Relaxed surfaces of O5FCs8CrN9 (P1)

Miller indices refer to the conventional cell with roughly a = 7.9 Å, b = 8.0 Å, c = 9.1 Å, alpha = 101.7°, beta = 103.1°, gamma = 90.3°. A slab's termination, or an adsorbate's site, needn't be the most stable one. Unless it was free, the lattice is the bulk crystal's, which may come from another functional.

A (100) slab (2 Cr, 16 Cs, 2 F, 18 N and 10 O atoms), relaxed in r2SCAN+rVV10 with the first 22 atoms held:
48
Lattice="8.0103 0 0 -1.8428 8.9352 0 0 0 31.0953" pbc="T T F"
N 5.321 2.884 12.599
Cs 2.231 3.45 12.742
N 6.27 3.476 12.965
O 5.094 8.249 13.208
O 1.056 0.924 13.273
N -0.803 4.098 13.318
F 2.254 6.257 13.54
Cr -0.015 0.101 14.202
Cs 4.141 0.259 14.178
Cs 4.777 5.681 14.955
O -1.029 7.909 15.079
O 7.157 1.08 15.197
Cs 0.52 5.526 15.898
N 2.975 2.967 15.982
N 2.136 2.83 16.8
N 3.025 7.894 16.975
Cs 5.989 2.469 17.367
O 6.059 5.237 17.455
N 1.303 2.744 17.629
N 2.157 7.81 17.769
Cs 6.104 8.072 18.01
N 1.297 7.678 18.563
Cs 0.096 8.507 8.337
Cs 5.985 4.939 8.562
N 1.523 5.75 8.788
N 1.129 4.775 9.32
N 4.264 2.39 9.502
O 6.14 7.368 9.683
N 0.708 3.813 9.856
N 4.006 1.451 10.155
Cs 7.262 1.138 10.749
N 3.753 0.492 10.804
Cs 3.711 6.752 10.993
Cs -0.181 6.9 11.92
Cs 3.601 4.997 18.809
Cs -0.356 5.293 19.799
N 4.044 1.653 20.524
N 5.054 2.247 20.558
N 6.052 2.875 20.583
O 4.927 6.616 20.895
Cs 1.014 1.974 20.971
O -0.783 7.996 21.169
F 2.147 4.681 21.412
Cs 2.139 7.671 21.677
Cr 5.792 7.623 21.899
O 6.786 0.057 22.145
Cs 4.487 4.397 22.869
O 6.035 6.819 23.294

A (100) slab (4 Cr, 32 Cs, 4 F, 36 N and 20 O atoms), relaxed in r2SCAN+rVV10 with the first 44 atoms held:
96
Lattice="-1.8428 8.9352 0 -16.0205 0 0 0 0 31.7963" pbc="T T F"
N -13.832 4.68 12.974
N -5.821 4.68 12.974
N -11.1 0.81 13.149
N -3.089 0.81 13.149
Cs -9.979 4.319 13.541
Cs -1.969 4.319 13.541
O -9.908 7.087 13.629
O -1.898 7.087 13.629
N -14.665 4.594 13.803
N -6.655 4.594 13.803
N -11.968 0.725 13.943
N -3.957 0.725 13.943
Cs -16.032 0.987 14.184
Cs -8.021 0.987 14.184
N -12.828 0.593 14.737
N -4.818 0.593 14.737
Cs -12.368 6.986 14.891
Cs -4.357 6.986 14.891
Cs -16.22 6.905 15.898
Cs -8.21 6.905 15.898
N -10.7 2.884 16.481
N -2.689 2.884 16.481
Cs -13.789 3.45 16.624
Cs -5.779 3.45 16.624
N -9.75 3.476 16.847
N -1.74 3.476 16.847
O -10.926 8.249 17.09
O -2.916 8.249 17.09
O -14.964 0.924 17.155
O -6.954 0.924 17.155
N -16.824 4.098 17.201
N -8.814 4.098 17.201
F -13.766 6.257 17.422
F -5.756 6.257 17.422
Cr -16.036 0.101 18.084
Cr -8.025 0.101 18.084
Cs -11.88 0.259 18.06
Cs -3.87 0.259 18.06
Cs -11.243 5.681 18.837
Cs -3.233 5.681 18.837
O -17.049 7.909 18.961
O -9.039 7.909 18.961
O -8.864 1.08 19.079
O -0.854 1.08 19.079
Cs -8.172 8.893 8.059
Cs -14.01 5.498 8.68
N -2.938 4.877 8.987
Cs -5.956 5.312 8.99
N -10.879 4.833 9.109
N -9.91 5.485 9.143
N -8.951 6.18 9.199
N -1.901 5.33 9.313
O -0.731 1.189 9.522
O -6.455 2.546 9.462
O -8.818 1.315 9.6
O -14.719 2.939 9.748
N -16.914 5.823 9.662
F -6.01 8.144 9.651
F -13.715 7.998 9.854
Cs -11.942 1.902 10.154
Cs -3.475 2.066 10.276
Cr -7.654 2.048 10.486
Cr -15.764 1.978 10.556
Cs -3.212 7.647 10.939
Cs -11.225 7.665 11.021
O -14.911 0.875 11.449
O -8.272 3.283 11.359
O -7.016 0.9 11.493
O -0.705 2.826 11.595
Cs -15.463 7.304 11.939
Cs -7.502 7.313 11.977
N -12.983 4.826 12.176
N -4.987 4.824 12.158
Cs -15.457 5.512 19.616
Cs -7.473 5.518 19.697
N -4.947 3.209 19.989
N -12.96 3.15 20.356
N -5.712 2.932 20.849
Cs -2.044 2.666 21.087
N -13.867 3.052 21.101
N -5.802 7.913 21.128
Cs -9.69 2.718 21.264
O -10.003 5.518 21.372
N -6.469 2.704 21.719
Cs -9.328 8.253 21.732
Cs -17.542 8.453 21.666
N -14.781 2.989 21.848
O -2.04 5.475 21.756
N -14.45 7.412 22.041
N -5.153 8.423 21.975
N -13.49 8.073 22.258
N -12.521 8.693 22.481
Cs -4.541 5.408 22.644
N -4.493 8.898 22.826
Cs -11.997 5.317 22.87
Cs -16.187 5.232 23.519

A (001) slab (2 Cr, 16 Cs, 2 F, 18 N and 10 O atoms), relaxed in r2SCAN+rVV10 with the first 17 atoms held:
48
Lattice="7.9273 0 0 -0.0534 8.0101 0 0 0 31.8355" pbc="T T F"
O 2.495 5.383 12.462
N 7.488 3.528 13.609
Cs 7.515 0.439 14.193
Cs 4.289 4.228 14.318
N 7.698 4.479 14.27
N 3.679 0.371 14.537
N 2.845 1.204 14.479
N 4.457 7.553 14.647
N -0.036 5.417 14.957
Cs 1.201 2.995 16.878
Cs 2.13 6.755 16.948
O 3.728 4.294 17.03
F 7.635 0.462 17.109
Cs 4.994 1.843 17.227
Cs 5.965 6.008 17.383
O 6.829 3.297 18.968
O 0.787 5.197 19.074
Cs 4.356 0.568 8.408
F 1.83 2.223 8.379
Cs 7.181 3.863 8.388
Cs 3.375 4.751 8.375
O 5.784 6.226 8.478
Cs 0.186 7.768 8.626
O 1.013 5.144 10.245
O 2.912 7.031 10.367
N 4.834 3.118 10.708
N 6.503 1.455 10.761
N 5.669 2.288 10.761
Cr 1.777 6.215 11.263
Cs 5.733 6.199 11.352
Cs 1.74 2.361 11.478
O 0.672 7.298 11.804
N 4.142 7.653 19.447
N 3.366 0.478 19.514
N 2.548 1.328 19.523
Cr 7.568 4.4 19.953
Cs 3.574 4.422 20.106
Cs 7.485 0.422 20.192
O 6.445 5.501 20.431
O 0.309 3.664 21.246
N 5.108 2.501 22.338
N 1.418 6.885 22.394
N 5.907 1.759 22.789
N 2.193 6.085 22.783
Cs 2.045 1.973 22.918
N 6.713 1.016 23.224
N 2.966 5.281 23.166
Cs 6.344 5.534 23.259

A (01-1) slab (2 Cr, 16 Cs, 2 F, 18 N and 10 O atoms), relaxed in r2SCAN+rVV10 with the first 22 atoms held:
48
Lattice="7.9273 0 0 2.1267 10.6467 0 0 0 29.2883" pbc="T T F"
N 4.633 8.007 12.329
Cs 4.258 0.109 12.392
N 5.78 4.622 12.55
Cs 2.581 3.639 12.71
N 5.991 3.533 12.943
Cs 7.936 7.078 12.861
N 3.825 7.559 13.06
Cs 0.423 0.032 13.253
N 6.184 2.43 13.312
N 3.027 7.145 13.823
F 8.001 9.555 14.562
O 8.715 4.486 14.727
N 2.75 1.449 15.234
Cs 5.361 8.66 15.621
O 7.195 6.4 15.801
N 1.918 1.06 15.973
Cs 3.972 5.024 16.101
Cr 7.971 4.971 16.092
Cs 5.754 1.301 16.228
O 6.868 3.88 16.623
N 1.085 0.626 16.687
Cs 9.495 8.279 16.762
O 6.061 0.398 8.437
O 8.565 8.367 8.672
Cs 3.447 1.934 8.902
Cr 7.948 9.707 9.351
N 3.271 5.226 9.522
Cs 6.166 6.448 9.604
O 6.33 9.494 9.619
Cs 3.45 9.306 9.698
N 2.148 5.231 9.871
N 8.957 5.211 10.248
Cs 7.44 2.339 10.3
O 8.696 9.964 10.816
O 1.867 1.29 10.973
O 1.151 5.207 17.284
O 3.986 7.362 17.778
N 6.84 9.702 18.306
N 4.612 3.136 18.655
Cs 6.466 6.579 18.898
N 7.826 10.039 18.864
N 3.729 2.575 19.209
Cs 7.757 2.811 19.31
Cs 3.975 9.719 19.441
N 8.832 10.362 19.374
N 2.842 2.051 19.769
Cs 2.748 5.585 19.848
F 8.112 5.19 20.608

A (010) slab (2 Cr, 16 Cs, 2 F, 18 N and 10 O atoms), relaxed in r2SCAN+rVV10 with the first 19 atoms held:
48
Lattice="7.9273 0 0 2.0733 8.8846 0 0 0 31.1551" pbc="T T F"
N 7.772 4.963 13.13
Cs 3.681 5.314 13.124
N 2.506 8.661 13.383
F 3.801 2.467 13.756
N 6.939 5.194 13.932
N 7.552 0.01 14.208
Cs 5.81 8.423 14.427
N 6.754 0.292 15.03
Cs 1.16 2.641 15.132
N 3.654 6.531 16.023
Cs 5.295 3.222 16.185
O 2.995 1.242 16.917
Cs 8.382 5.983 16.856
N 3.864 6.082 17.091
O 7.821 3.345 17.487
O 6.588 8.04 17.598
Cs 7.699 0.531 18.133
Cr 3.771 0.488 18.165
N 4.057 5.607 18.152
Cs 5.669 0.935 8.071
Cs 7.549 4.345 9.159
N 2.716 4.745 9.228
N 3.677 4.094 9.386
O 7.471 7.227 9.536
O 5.167 8.545 9.498
N 4.618 3.405 9.573
O 7.634 1.557 9.817
Cs 2.351 7.689 10.264
Cr 6.173 7.666 10.445
O 5.386 6.35 11.03
Cs 2.208 1.933 11.101
O 6.663 8.633 11.687
Cs 6.211 2.155 12.07
N 8.607 4.686 12.349
O 4.903 1.546 18.799
Cs 2.151 3.336 19.171
O 2.687 0.168 19.394
Cs 6.298 4.047 19.673
N 8.833 6.21 20.365
Cs 3.965 6.835 21.027
N 7.976 6.511 21.119
N 7.756 1.812 21.406
Cs 4.484 1.151 21.67
F 3.605 3.949 21.805
N 7.123 6.759 21.894
N 0.642 1.273 22.076
N 1.461 0.78 22.76
Cs 1.232 4.209 22.98

A (110) slab (2 Cr, 16 Cs, 2 F, 18 N and 10 O atoms), relaxed in r2SCAN+rVV10 with the first 16 atoms held:
48
Lattice="9.1233 0 0 -0.1835 11.3057 0 0 0 26.8021" pbc="T T F"
Cs 2.929 5.189 11.811
Cs 6.104 2.467 11.98
O 7.954 8.46 11.958
Cs 3.01 0.229 12.22
O 5.523 11.135 12.712
F 5.673 5.303 12.797
Cs 5.307 8.261 13.263
Cs 8.291 11.063 13.539
N 1.75 2.962 13.692
Cs 8.54 5.272 13.697
N 2.305 6.937 14.611
N 2.34 8.116 14.631
N 2.138 2.444 14.675
O 7.05 2.747 14.725
N 2.424 9.291 14.669
Cs 4.599 4.545 15.437
N 3.281 8.587 8.155
Cs 1.484 5.95 8.394
Cs 1.241 10.82 8.608
N 4.096 3.925 9.135
N 3.748 8.134 9.135
N 3.977 2.757 9.257
O 8.624 8.423 9.339
N 3.87 1.592 9.396
N 9.057 3.647 9.942
N 8.909 2.497 10.146
Cs 6.688 5.867 10.148
N 4.211 7.665 10.114
Cs 6.145 10.379 10.156
N 8.741 1.35 10.362
Cr 0.061 8.246 10.893
O 0.626 6.7 11.038
O 1.229 9.366 11.132
N 2.582 1.916 15.625
N 7.206 8.455 15.6
Cs 5.325 0.005 15.838
Cr 7.762 2.571 16.205
O 8.408 1.061 16.273
O 8.892 3.743 16.367
N 7.789 8.444 16.629
O 6.579 2.723 17.328
Cs 1.304 10.771 17.366
Cs 1.289 5.94 17.542
N 8.348 8.426 17.662
O 3.855 5.364 17.946
F 3.869 10.144 18.033
Cs 5.158 7.693 18.453
Cs 4.19 2.992 18.911
